Relaxed surfaces of GeAg3Te4 (Pm-3m)

Miller indices refer to the conventional cell with roughly a = 5.9 Å. A slab's termination, or an adsorbate's site, needn't be the most stable one. Unless it was free, the lattice is the bulk crystal's, which may come from another functional.

A (100) slab (9 Ag, 3 Ge and 12 Te atoms), relaxed in r2SCAN+rVV10 with the first 8 atoms held:
24
Lattice="5.8126 0 0 0 5.8126 0 0 0 28.9315" pbc="T T F"
Ge 0 0 13.013
Te 2.906 0 13.013
Te 0 2.906 13.013
Ag 2.906 2.906 13.013
Te 0 0 15.919
Ag 2.906 0 15.919
Ag 0 2.906 15.919
Te 2.906 2.906 15.919
Te 2.906 0 7.054
Te 0 2.906 7.054
Ag 2.906 2.906 7.133
Ge 0 0 7.409
Ag 2.906 0 9.986
Ag 0 2.906 9.986
Te 0 0 10.108
Te 2.906 2.906 10.196
Te 2.906 0 18.745
Te 0 2.906 18.745
Ag 2.906 2.906 18.948
Ge 0 0 19.069
Ag 2.906 0 21.698
Ag 0 2.906 21.698
Te 0 0 21.829
Te 2.906 2.906 21.805

A (111) slab (12 Ag, 4 Ge and 16 Te atoms), relaxed in r2SCAN+rVV10 with the first 12 atoms held:
32
Lattice="8.2203 0 0 4.1101 7.119 0 0 0 27.8237" pbc="T T F"
Ge 4.11 2.373 12.234
Ag 8.22 2.373 12.234
Ag 6.165 5.932 12.234
Ag 10.275 5.932 12.234
Te 2.055 1.186 13.912
Te 6.165 1.186 13.912
Te 4.11 4.746 13.912
Te 8.22 4.746 13.912
Ge 0 0 15.59
Ag 4.11 0 15.59
Ag 2.055 3.559 15.59
Ag 6.165 3.559 15.59
Te 4.11 2.163 7.332
Te 8.22 2.109 7.385
Ag 2.082 1.09 8.828
Ag 6.139 1.09 8.828
Ag 4.11 4.406 8.845
Ge 8.22 4.429 8.82
Te 4.11 6.879 10.084
Te 4.11 0.151 10.449
Te 6.293 3.691 10.642
Te 10.147 3.691 10.642
Te 4.11 2.344 17.08
Te 8.22 2.557 17.098
Te 6.043 6.204 17.499
Te 10.398 6.204 17.499
Ag 2.029 1.417 18.924
Ag 6.191 1.417 18.924
Ge 8.22 4.498 18.999
Ag 4.11 4.809 18.997
Te 6.154 3.62 20.502
Te 10.287 3.62 20.502

A (310) slab (18 Ag, 6 Ge and 24 Te atoms), relaxed in r2SCAN+rVV10 with the first 16 atoms held:
48
Lattice="5.8126 0 0 0 18.3811 0 0 0 24.5096" pbc="T T F"
Ge 0 7.352 10.876
Te 2.906 7.352 10.876
Ag 0 16.543 10.876
Te 2.906 16.543 10.876
Te 0 4.595 11.795
Ag 2.906 4.595 11.795
Te 0 13.786 11.795
Ag 2.906 13.786 11.795
Ge 0 1.838 12.714
Te 2.906 1.838 12.714
Ag 0 11.029 12.714
Te 2.906 11.029 12.714
Te 0 8.271 13.633
Ag 2.906 8.271 13.633
Te 0 17.462 13.633
Ag 2.906 17.462 13.633
Ag 0 9.186 7.34
Te 2.906 9.196 7.261
Ge 0 18.379 7.283
Te 2.906 18.375 7.339
Ag 2.906 15.69 8.045
Ag 2.906 6.554 8.099
Te 0 15.809 8.092
Te 0 6.371 8.185
Ag 0 3.719 8.989
Te 2.906 3.868 8.968
Te 2.906 13.051 8.952
Ge 0 12.935 9.258
Te 0 1.078 9.761
Ag 2.906 10.16 9.919
Ag 2.906 0.969 9.979
Te 0 10.257 9.982
Ag 0 5.429 14.499
Te 2.906 5.352 14.527
Te 2.906 14.588 14.533
Ge 0 14.68 14.815
Te 0 2.538 15.459
Ag 2.906 2.757 15.503
Te 0 12.042 15.519
Ag 2.906 12.006 15.55
Ge 0 8.933 16.235
Te 2.906 0.105 16.382
Ag 0 18.299 16.417
Te 2.906 9.379 16.462
Te 0 6.38 17.135
Ag 2.906 6.601 17.078
Ag 2.906 15.68 17.138
Te 0 15.694 17.336

A (211) slab (15 Ag, 5 Ge and 20 Te atoms), relaxed in r2SCAN+rVV10 with the first 12 atoms held:
40
Lattice="8.2203 0 0 0 10.0677 0 0 0 26.265" pbc="T T F"
Ge 0 3.356 11.946
Ag 4.11 3.356 11.946
Te 0 8.39 11.946
Te 4.11 8.39 11.946
Te 2.055 1.678 13.132
Te 6.165 1.678 13.132
Ag 2.055 6.712 13.132
Ag 6.165 6.712 13.132
Ag 0 0 14.319
Ge 4.11 0 14.319
Te 0 5.034 14.319
Te 4.11 5.034 14.319
Ge 0 0.197 7.115
Te 4.11 1.394 7.578
Te 1.64 8.244 7.837
Te 6.58 8.244 7.837
Ag 4.11 9.047 8.764
Ag 0 6.688 9.42
Te 0 1.602 9.511
Ag 2.666 2.637 9.468
Ag 5.555 2.637 9.468
Ge 4.11 6.665 9.864
Te 2.036 5.093 10.619
Te 6.184 5.093 10.619
Ag 2.074 9.987 10.631
Ag 6.147 9.987 10.631
Te 2.132 8.353 15.342
Te 6.088 8.353 15.342
Ag 2.017 3.348 15.516
Ag 6.203 3.348 15.516
Te 4.11 1.494 16.709
Ag 4.11 6.714 16.725
Te 0 1.478 16.766
Ge 0 6.644 16.958
Te 1.997 5.072 17.76
Te 6.223 5.072 17.76
Ag 2.062 9.972 17.828
Ag 6.159 9.972 17.828
Te 0 8.499 18.938
Te 4.11 8.48 18.896
